Relaxed structures from a DFT study of an adlayer of cod on Al/Ir-terminated IrAl(110)

They can include metastable forms and reference structures, such as a clean host or a free molecule. Learned potentials proposed many of the starting structures, and made any amorphous part.

A slab (Al56C56H84Ir56), relaxed in rev-vdW-DF2 with the first 56 atoms held:
252
Lattice="14.7277 0 0 -4.9092 12.1497 0 0 0 27.5" pbc="T T F"
Al 3.682 0 6
Al 11.046 0 6
Ir 1.227 0.868 6
Ir 8.591 0.868 6
Al 6.137 1.736 6
Al 13.5 1.736 6
Ir 3.682 2.603 6
Ir 11.046 2.603 6
Al 1.227 3.471 6
Al 8.591 3.471 6
Ir -1.227 4.339 6
Ir 6.137 4.339 6
Al 3.682 5.207 6
Al 11.046 5.207 6
Ir 1.227 6.075 6
Ir 8.591 6.075 6
Al -1.227 6.943 6
Al 6.137 6.943 6
Ir 3.682 7.811 6
Ir 11.046 7.811 6
Al 1.227 8.678 6
Al 8.591 8.678 6
Ir -1.227 9.546 6
Ir 6.137 9.546 6
Al -3.682 10.414 6
Al 3.682 10.414 6
Ir 1.227 11.282 6
Ir 8.591 11.282 6
Al 0 0 8.126
Al 7.364 0 8.126
Ir 4.909 0.868 8.126
Ir 12.273 0.868 8.126
Al 2.455 1.736 8.126
Al 9.819 1.736 8.126
Ir 0 2.603 8.126
Ir 7.364 2.603 8.126
Al 4.909 3.471 8.126
Al 12.273 3.471 8.126
Ir 2.455 4.339 8.126
Ir 9.819 4.339 8.126
Al 0 5.207 8.126
Al 7.364 5.207 8.126
Ir -2.455 6.075 8.126
Ir 4.909 6.075 8.126
Al 2.455 6.943 8.126
Al 9.819 6.943 8.126
Ir 0 7.811 8.126
Ir 7.364 7.811 8.126
Al -2.455 8.678 8.126
Al 4.909 8.678 8.126
Ir 2.455 9.546 8.126
Ir 9.819 9.546 8.126
Al 0 10.414 8.126
Al 7.364 10.414 8.126
Ir -2.455 11.282 8.126
Ir 4.909 11.282 8.126
Ir 1.223 0.846 10.242
Ir 8.557 0.898 10.224
Ir 3.663 2.62 10.184
Ir 11.081 2.563 10.235
Ir -1.231 4.344 10.238
Ir 6.176 4.296 10.223
Al 3.698 5.214 10.235
Ir 1.246 6.049 10.183
Ir 8.564 6.115 10.223
Al -1.217 6.946 10.24
Ir 3.661 7.846 10.223
Ir 11.077 7.782 10.213
Ir 6.184 9.508 10.219
Ir -1.257 9.592 10.227
Ir 1.255 11.235 10.247
Ir 8.56 11.329 10.249
Al 6.127 1.726 10.262
Al 13.506 1.743 10.344
Al 1.221 3.462 10.287
Al 8.597 3.466 10.264
Al 11.057 5.21 10.257
Al 6.146 6.942 10.266
Al 1.233 8.677 10.273
Al 8.596 8.675 10.276
Al -3.689 10.417 10.271
Al 3.682 10.402 10.264
Al -1.244 12.14 10.258
Al 6.128 12.147 10.264
Ir 4.864 0.837 12.238
Ir 9.829 4.355 12.235
Ir 4.914 6.058 12.235
Ir 0.007 7.801 12.236
Ir 4.908 11.239 12.244
Al 4.858 3.469 12.347
Al 4.936 8.668 12.349
Ir 9.819 9.536 12.26
Al 14.692 0.041 12.389
Al 2.487 1.705 12.356
Al 9.769 1.753 12.354
Al 12.346 3.471 12.382
Ir 2.454 4.329 12.368
Al 0.018 5.241 12.373
Al 7.379 5.172 12.387
Al 2.451 6.896 12.367
Al 9.825 6.954 12.366
Al -2.445 8.67 12.372
Al -0.002 10.379 12.424
Al 7.373 10.388 12.411
Al 2.478 12.109 12.387
Ir 12.169 0.843 12.518
Ir 7.312 2.545 12.525
Ir 0.124 2.693 12.485
Ir -2.423 6.075 12.55
Ir 2.492 9.523 12.531
Ir 7.367 7.772 12.614
Ir -2.471 11.229 12.632
C 11.121 1.497 14.384
H 10.097 1.09 14.512
C 2.079 4.058 14.477
C 3.031 8.619 14.515
H 0.274 0.698 14.561
H 4.995 1.191 14.567
C 7.096 1.681 14.553
C 1.026 2.97 14.563
C 6.974 3.105 14.627
H 10.669 3.582 14.621
C 11.842 5.846 14.636
H 4.966 6.618 14.648
C -2.049 6.995 14.579
C -3.43 11.036 14.618
C 12.129 0.516 14.663
C 7.105 6.972 14.661
H 1.393 7.277 14.698
H -2.589 7.944 14.722
C 7.323 8.38 14.742
H 4.12 8.635 14.701
C 2.428 9.907 14.695
H 1.556 2.037 14.83
H 5.947 3.453 14.792
H 1.64 5.002 14.837
H 10.066 6.961 14.76
H -3.612 9.979 14.849
C -2.074 11.436 14.805
H 8.062 1.327 14.928
H 4.145 4.45 14.851
H 9.802 5.232 14.924
H 2.957 6.506 14.949
H 6.419 8.972 14.924
H 6.025 10.908 14.871
H 2.992 0.356 14.998
H 12.334 3.12 15.004
H 12.343 4.963 15.033
H 8.002 6.424 14.952
H 1.385 9.853 15.017
H 9.233 11.38 14.986
H 1.111 11.981 15.005
C 5.918 0.913 15.12
H 13.033 0.972 15.07
H 3.693 2.755 15.058
C 11.288 2.807 15.101
H -0.128 6.128 15.068
H 4.286 10.854 15.125
C -4.547 11.904 15.127
H -0.693 4.054 15.229
C 10.478 6.042 15.211
C 2.375 7.419 15.16
H 8.952 3.368 15.324
C 3.37 3.791 15.269
H 8.025 4.856 15.326
H 5.92 5.29 15.292
C 5.851 6.382 15.269
C -0.8 6.92 15.429
H -0.249 7.869 15.393
H 8.946 9.725 15.377
C 7.965 3.787 15.528
C 6.777 11.466 15.452
C -0.047 3.249 15.614
H 9.252 8.047 15.639
H -1.512 9.523 15.622
H -0.186 10.696 15.626
C 3.276 10.826 15.553
H 7.616 10.8 15.626
H 2.92 11.853 15.592
H -0.693 2.371 15.739
C 8.458 8.79 15.664
C -1.27 10.586 15.762
C 0.575 0.156 16.596
H 10.112 0.204 16.633
H 1.442 0.831 16.611
C 5.722 1.3 16.611
H 9.951 2.109 16.624
H 5.318 2.321 16.627
C 10.902 2.66 16.593
H 5.356 7.981 16.625
C 5.605 6.909 16.704
C 2.215 7.512 16.707
C 3.378 4.031 16.802
C 10.519 6.18 16.754
C 6.173 11.867 16.819
H -0.292 0.749 16.918
H 0.87 4.73 16.88
H -1.617 5.56 16.898
C -1.205 6.58 16.89
H 4.955 0.649 17.04
C 7.619 3.642 17.033
C 0.424 3.733 17.018
H 10.676 3.65 17.003
H 2.928 5.018 16.989
H 1.733 6.575 17.024
H 4.011 9.421 17.047
C 3.328 10.285 17.012
H 4.432 4.127 17.114
H 9.486 6.126 17.126
H 4.717 6.397 17.095
C 7.912 8.888 17.116
H 6.937 9.395 17.077
H 6.577 3.982 17.168
H 11.046 5.3 17.151
H 3.215 7.502 17.157
C -1.601 11.024 17.225
H -1.553 12.125 17.248
C 11.192 7.4 17.312
C 1.459 8.661 17.314
C -2.209 7.543 17.423
H 5.958 10.958 17.398
C 6.94 1.257 17.483
C 11.887 1.97 17.489
H -0.311 6.559 17.529
C 1.98 9.876 17.513
C 11.949 0.638 17.619
H -0.483 3.883 17.625
H 8.245 4.361 17.583
C -4.102 11.209 17.581
C 7.776 2.287 17.663
C 2.714 3.009 17.675
C 6.718 6.742 17.695
H 10.553 8.212 17.668
H 0.444 8.471 17.668
H 8.577 9.543 17.694
H 3.758 11.057 17.665
C 1.386 2.884 17.783
C -2.919 10.641 17.843
C 7.73 7.601 17.87
H -1.809 8.454 17.869
H -0.791 10.663 17.88
H 7.139 0.337 18.033
H 1.364 10.636 18.003
H 12.561 2.599 18.081
H 9.766 10.886 18.176
H 12.671 0.192 18.311
H 3.361 2.35 18.263
H 6.672 5.863 18.342
H 8.614 2.156 18.354
H 0.976 2.131 18.463
H -2.891 9.891 18.637
H 8.464 7.381 18.652

A slab (Al56C56H84Ir56), relaxed in rev-vdW-DF2 with the first 56 atoms held:
252
Lattice="14.7277 0 0 -4.9092 12.1497 0 0 0 27.5" pbc="T T F"
Al 3.682 0 6
Al 11.046 0 6
Ir 1.227 0.868 6
Ir 8.591 0.868 6
Al 6.137 1.736 6
Al 13.5 1.736 6
Ir 3.682 2.603 6
Ir 11.046 2.603 6
Al 1.227 3.471 6
Al 8.591 3.471 6
Ir -1.227 4.339 6
Ir 6.137 4.339 6
Al 3.682 5.207 6
Al 11.046 5.207 6
Ir 1.227 6.075 6
Ir 8.591 6.075 6
Al -1.227 6.943 6
Al 6.137 6.943 6
Ir 3.682 7.811 6
Ir 11.046 7.811 6
Al 1.227 8.678 6
Al 8.591 8.678 6
Ir -1.227 9.546 6
Ir 6.137 9.546 6
Al -3.682 10.414 6
Al 3.682 10.414 6
Ir 1.227 11.282 6
Ir 8.591 11.282 6
Al 0 0 8.126
Al 7.364 0 8.126
Ir 4.909 0.868 8.126
Ir 12.273 0.868 8.126
Al 2.455 1.736 8.126
Al 9.819 1.736 8.126
Ir 0 2.603 8.126
Ir 7.364 2.603 8.126
Al 4.909 3.471 8.126
Al 12.273 3.471 8.126
Ir 2.455 4.339 8.126
Ir 9.819 4.339 8.126
Al 0 5.207 8.126
Al 7.364 5.207 8.126
Ir -2.455 6.075 8.126
Ir 4.909 6.075 8.126
Al 2.455 6.943 8.126
Al 9.819 6.943 8.126
Ir 0 7.811 8.126
Ir 7.364 7.811 8.126
Al -2.455 8.678 8.126
Al 4.909 8.678 8.126
Ir 2.455 9.546 8.126
Ir 9.819 9.546 8.126
Al 0 10.414 8.126
Al 7.364 10.414 8.126
Ir -2.455 11.282 8.126
Ir 4.909 11.282 8.126
Ir 1.252 0.816 10.22
Ir 8.555 0.907 10.229
Ir 3.653 2.639 10.211
Ir 11.077 2.552 10.222
Ir 6.162 4.297 10.228
Ir -1.233 4.358 10.175
Al 11.036 5.201 10.226
Ir 1.237 6.073 10.243
Ir 8.569 6.096 10.184
Ir 3.645 7.845 10.233
Ir 11.048 7.826 10.211
Ir 6.158 9.51 10.191
Ir 1.261 11.236 10.239
Al 6.142 1.743 10.282
Al 13.505 1.726 10.274
Al 1.224 3.475 10.254
Al 8.589 3.473 10.254
Al 3.671 5.207 10.272
Al 6.113 6.924 10.255
Al -1.226 6.954 10.28
Al 1.218 8.673 10.344
Al 8.601 8.678 10.283
Ir -1.238 9.579 10.252
Al -3.684 10.407 10.329
Al 3.696 10.411 10.254
Ir 8.584 11.296 10.253
Al -1.214 12.148 10.256
Al 6.15 12.146 10.26
Ir 0.016 2.589 12.244
Ir 9.828 4.336 12.213
Ir 4.936 11.302 12.231
Ir 4.924 0.872 12.253
Al 2.457 1.747 12.322
Al 12.313 3.505 12.342
Ir 4.88 6.053 12.259
Al 7.36 0.033 12.39
Al 9.817 1.738 12.368
Al 4.906 3.456 12.376
Al 0.01 5.153 12.38
Al 7.363 5.248 12.391
Ir -2.435 6.054 12.353
Al 2.413 6.947 12.399
Al 9.869 6.882 12.382
Ir -0.117 7.699 12.445
Ir 7.395 7.797 12.371
Al 4.986 8.64 12.393
Al -2.52 8.704 12.401
Ir 9.729 9.434 12.448
Al 0.052 10.341 12.4
Al 7.323 10.417 12.392
Al 9.824 12.095 12.395
Ir 12.272 0.868 12.517
Ir 2.582 9.598 12.489
Ir 7.39 2.647 12.604
Ir 2.458 4.293 12.638
Ir -2.355 11.31 12.559
C 11.494 1.729 14.424
C -1.184 7.638 14.434
H 11.287 3.879 14.501
C -2.025 6.377 14.463
C 7.913 7.954 14.475
C 3.445 9.063 14.473
C 8.771 9.201 14.501
H 0.922 1.258 14.607
H 10.439 1.466 14.638
C 7.389 3.749 14.574
H -1.886 8.502 14.564
H 4.51 9.317 14.567
H 8.052 10.029 14.575
C 2.637 10.241 14.556
C -2.945 11.518 14.634
C -1.574 11.874 14.621
C 12.424 0.681 14.715
H 3.562 0.797 14.668
C 2.018 3.599 14.728
H 6.459 4.308 14.72
C 2.813 4.779 14.726
H 7.826 0.224 14.805
C 7.3 2.332 14.765
H -1.382 5.553 14.818
H 8.526 7.094 14.79
H 12.914 3.286 14.872
H 8.769 5.405 14.89
H 10.744 7.129 14.94
H 5.956 7.206 14.892
H 2.234 7.358 14.919
H 4.387 11.431 14.901
H 13.389 1.11 14.99
H 2.567 2.678 14.969
C 11.841 3.077 15.017
H 0.055 4.464 14.976
H 4.827 5.519 15.031
H 2.228 5.663 14.976
H 1.652 10.069 14.989
H -3.102 10.501 14.982
H 8.257 1.93 15.124
H 5.185 2.024 15.063
H 9.452 3.798 15.114
H 9.771 12.033 15.108
C 0.953 0.323 15.192
H 10.933 5.421 15.172
H 0.571 8.556 15.216
H 6.136 8.937 15.18
H 0.384 11.238 15.241
C 3.317 11.432 15.182
H 4.605 3.782 15.27
C 8.554 4.404 15.281
C 11.444 6.373 15.329
C 6.627 7.962 15.327
H 6.323 11.084 15.254
C 4.137 4.761 15.441
H 3.929 7.205 15.406
C 3.082 7.896 15.353
H 10.731 8.926 15.405
H -0.882 10.008 15.396
H 0.132 2.781 15.479
C 0.701 3.719 15.468
H 0.463 6.829 15.519
C -0.119 7.764 15.517
C -0.664 11.073 15.508
H 6.17 0.686 15.595
C 6.137 1.778 15.557
C 9.756 9.357 15.67
C 7.099 11.74 15.679
H 9.931 10.422 15.825
H 7.953 11.106 15.934
C 11.486 3.117 16.522
H 10.49 2.66 16.634
H 1.797 9.033 16.645
C 1.274 0.661 16.666
H 2.149 1.331 16.659
C 3.136 11.424 16.72
H 10.522 0.671 16.841
H 11.377 4.164 16.825
C 8.249 4.533 16.801
H 1.209 5.307 16.819
C 2.652 8.358 16.765
H 5.804 3.409 16.906
C 0.944 4.242 16.91
H 7.228 4.942 16.888
C 11.573 6.636 16.857
C 6.692 7.686 16.853
H -1.55 8.641 16.888
H 2.053 11.33 16.929
C 11.487 0.167 17.014
H 4.082 0.463 17.01
C 6.121 2.363 16.995
C 3.947 4.999 16.965
H 7.425 6.889 17.035
H 9.215 7.706 16.96
H 11.58 7.724 16.983
C -0.624 8.052 16.961
C -0.866 11.511 16.989
H 8.332 0.27 17.08
H 0.433 1.234 17.083
H 3.354 5.918 17.086
H 5.715 7.277 17.149
C 9.387 8.786 17.056
H 8.922 5.3 17.214
H 10.641 6.286 17.327
H 2.278 7.489 17.332
C 12.455 2.426 17.433
H -0.016 4.221 17.441
H 4.93 5.22 17.41
H 0.104 8.69 17.483
C 3.883 10.402 17.535
C -3.337 11.631 17.541
H 5.344 1.844 17.574
C 3.682 9.078 17.568
H -0.002 11.157 17.577
C 12.448 1.109 17.666
C 8.346 3.306 17.668
C 1.995 3.567 17.739
C -2.001 6.117 17.654
C 7.012 8.866 17.715
H 10.281 8.91 17.687
C -2.132 11.056 17.668
H 6.391 11.464 17.677
C 7.406 2.356 17.769
C 3.294 3.896 17.759
C -0.865 6.814 17.758
C 8.236 9.395 17.774
H 13.205 3.046 17.932
H -4.171 11.211 18.112
H 12.6 5.202 18.239
H 4.635 10.811 18.212
H 13.195 0.679 18.343
H 9.228 3.227 18.31
H 4.283 8.478 18.256
H 6.203 9.317 18.289
H -2.043 10.2 18.343
H 1.665 2.765 18.406
H 3.944 3.342 18.441
H -0.059 6.46 18.407
H 8.422 10.278 18.396
H 7.557 1.551 18.495

A slab (Al56C56H84Ir56), relaxed in rev-vdW-DF2 with the first 56 atoms held:
252
Lattice="14.7277 0 0 -4.9092 12.1497 0 0 0 27.5" pbc="T T F"
Al 3.682 0 6
Al 11.046 0 6
Ir 1.227 0.868 6
Ir 8.591 0.868 6
Al 6.137 1.736 6
Al 13.5 1.736 6
Ir 3.682 2.603 6
Ir 11.046 2.603 6
Al 1.227 3.471 6
Al 8.591 3.471 6
Ir -1.227 4.339 6
Ir 6.137 4.339 6
Al 3.682 5.207 6
Al 11.046 5.207 6
Ir 1.227 6.075 6
Ir 8.591 6.075 6
Al -1.227 6.943 6
Al 6.137 6.943 6
Ir 3.682 7.811 6
Ir 11.046 7.811 6
Al 1.227 8.678 6
Al 8.591 8.678 6
Ir -1.227 9.546 6
Ir 6.137 9.546 6
Al -3.682 10.414 6
Al 3.682 10.414 6
Ir 1.227 11.282 6
Ir 8.591 11.282 6
Al 0 0 8.126
Al 7.364 0 8.126
Ir 4.909 0.868 8.126
Ir 12.273 0.868 8.126
Al 2.455 1.736 8.126
Al 9.819 1.736 8.126
Ir 0 2.603 8.126
Ir 7.364 2.603 8.126
Al 4.909 3.471 8.126
Al 12.273 3.471 8.126
Ir 2.455 4.339 8.126
Ir 9.819 4.339 8.126
Al 0 5.207 8.126
Al 7.364 5.207 8.126
Ir -2.455 6.075 8.126
Ir 4.909 6.075 8.126
Al 2.455 6.943 8.126
Al 9.819 6.943 8.126
Ir 0 7.811 8.126
Ir 7.364 7.811 8.126
Al -2.455 8.678 8.126
Al 4.909 8.678 8.126
Ir 2.455 9.546 8.126
Ir 9.819 9.546 8.126
Al 0 10.414 8.126
Al 7.364 10.414 8.126
Ir -2.455 11.282 8.126
Ir 4.909 11.282 8.126
Ir 1.254 0.817 10.22
Ir 8.558 0.907 10.228
Ir 3.656 2.64 10.211
Ir 11.08 2.553 10.221
Ir 6.165 4.297 10.227
Ir -1.232 4.359 10.176
Al 11.039 5.202 10.227
Ir 1.239 6.073 10.242
Ir 8.571 6.097 10.185
Ir 3.648 7.845 10.233
Ir 11.05 7.826 10.211
Ir 6.16 9.51 10.192
Ir 1.263 11.237 10.239
Al 3.697 -0.001 10.256
Al 6.145 1.744 10.281
Al 13.508 1.727 10.274
Al 1.227 3.475 10.254
Al 8.591 3.473 10.254
Al 3.673 5.207 10.272
Al 6.117 6.925 10.256
Al -1.225 6.954 10.281
Al 1.221 8.673 10.343
Al 8.603 8.678 10.284
Ir -1.236 9.579 10.251
Al -3.681 10.408 10.329
Al 3.699 10.411 10.254
Ir 8.587 11.297 10.253
Al 6.153 12.147 10.259
Ir 0.021 2.591 12.245
Ir 9.834 4.337 12.212
Ir 4.941 11.305 12.231
Ir 4.929 0.874 12.253
Al 2.459 1.75 12.322
Al 12.315 3.507 12.343
Ir 4.886 6.054 12.258
Al 7.364 0.035 12.389
Al 9.823 1.738 12.365
Al 4.913 3.456 12.376
Al 0.015 5.153 12.382
Al 7.365 5.25 12.389
Ir -2.429 6.058 12.359
Al 2.417 6.947 12.398
Al 9.874 6.884 12.381
Ir -0.109 7.7 12.442
Ir 7.401 7.798 12.376
Al 4.991 8.639 12.395
Al -2.515 8.706 12.402
Ir 9.735 9.436 12.447
Al 0.058 10.341 12.398
Al 7.327 10.418 12.393
Al 9.83 12.096 12.396
Ir 12.28 0.869 12.514
Ir 2.59 9.599 12.487
Ir 7.398 2.65 12.604
Ir 2.466 4.295 12.638
Ir -2.348 11.313 12.561
C 11.529 1.744 14.426
C -1.162 7.646 14.434
H 11.372 3.902 14.508
C -2.002 6.384 14.469
C 7.931 7.954 14.479
C 3.468 9.064 14.467
C 8.787 9.204 14.5
H 0.946 1.271 14.616
H 10.471 1.503 14.646
C 7.431 3.752 14.571
H -1.863 8.51 14.566
H 4.533 9.323 14.557
H 8.066 10.029 14.578
C 2.656 10.239 14.555
C -2.919 11.531 14.64
C -1.548 11.889 14.614
C 12.442 0.678 14.711
H 3.586 0.813 14.656
C 2.049 3.607 14.734
H 6.507 4.319 14.728
C 2.85 4.784 14.722
H 7.832 0.222 14.8
C 7.333 2.336 14.766
H -1.356 5.559 14.817
H 8.547 7.094 14.79
H 12.987 3.267 14.858
H 8.831 5.396 14.859
H 5.981 7.202 14.913
H 2.261 7.36 14.918
H 4.401 11.441 14.883
H 13.415 1.092 14.981
H 2.596 2.685 14.971
C 11.911 3.085 15.015
H 0.09 4.478 14.998
H 4.868 5.519 15.003
H 2.271 5.67 14.975
H 10.768 7.132 14.961
H 1.675 10.063 14.995
H -3.071 10.515 14.995
H 8.292 1.928 15.112
H 5.22 2.034 15.093
H 9.5 3.783 15.091
H 9.802 12.047 15.133
C 0.985 0.338 15.205
H 10.965 5.426 15.2
H 0.601 8.562 15.2
H 6.157 8.935 15.194
H 0.418 11.265 15.216
C 3.334 11.433 15.175
H 4.646 3.783 15.251
C 8.61 4.4 15.261
C 11.475 6.38 15.346
C 3.113 7.896 15.347
C 6.652 7.962 15.34
H 6.318 11.1 15.264
C 4.181 4.763 15.423
H 3.96 7.205 15.393
H 10.755 8.938 15.39
H -0.84 10.027 15.387
H 0.171 2.799 15.513
C 0.741 3.737 15.488
H 0.489 6.838 15.516
C -0.091 7.775 15.511
C -0.627 11.094 15.495
H 6.211 0.698 15.619
C 6.18 1.789 15.575
C 9.78 9.366 15.661
C 7.107 11.746 15.681
H 9.951 10.432 15.811
H 7.954 11.099 15.93
C 11.574 3.134 16.523
H 10.57 2.699 16.646
H 1.833 9.028 16.647
C 1.32 0.68 16.674
H 2.195 1.349 16.659
C 3.168 11.425 16.714
H 11.493 4.184 16.825
C 8.319 4.545 16.782
H 1.273 5.331 16.823
C 2.691 8.356 16.762
H 10.561 0.705 16.857
H 5.867 3.426 16.92
C 1.002 4.268 16.924
C 4.009 5.008 16.949
H 7.299 4.958 16.873
C 11.617 6.653 16.872
C 6.733 7.691 16.867
H -1.514 8.662 16.883
H 2.087 11.331 16.932
C 11.519 0.184 17.02
H 4.13 0.486 16.996
C 6.185 2.38 17.009
H 7.472 6.899 17.045
H -3.104 7.742 16.99
H 9.257 7.718 16.964
C -0.586 8.076 16.955
C -0.817 11.534 16.978
H 8.367 0.272 17.072
H 0.484 1.254 17.099
H 3.425 5.931 17.074
C 9.425 8.8 17.053
H 8.997 5.312 17.183
H 5.761 7.278 17.173
H 2.323 7.486 17.331
C 12.538 2.425 17.426
H 4.999 5.223 17.381
H 10.689 6.306 17.353
H 0.047 4.258 17.465
H 0.143 8.72 17.468
C 3.92 10.404 17.525
C -3.284 11.65 17.547
H 5.415 1.863 17.601
C 3.723 9.08 17.56
H 0.052 11.182 17.559
C 12.504 1.108 17.661
C 8.418 3.324 17.656
C 2.057 3.59 17.745
C -1.951 6.141 17.667
C 7.053 8.876 17.722
H 10.323 8.931 17.677
C -2.077 11.077 17.667
H 6.415 11.487 17.687
C 7.479 2.374 17.769
C 3.358 3.912 17.753
C -0.818 6.844 17.763
C 8.276 9.408 17.775
H 13.304 3.03 17.917
H -4.114 11.227 18.122
H 4.328 8.482 18.246
H 4.674 10.815 18.199
H 13.248 0.664 18.332
H 9.305 3.247 18.292
H -2.072 5.229 18.258
H 6.245 9.327 18.298
H -1.981 10.221 18.341
H 1.729 2.791 18.417
H 4.01 3.356 18.431
H -0.007 6.496 18.409
H 8.463 10.293 18.393
H 7.637 1.573 18.497
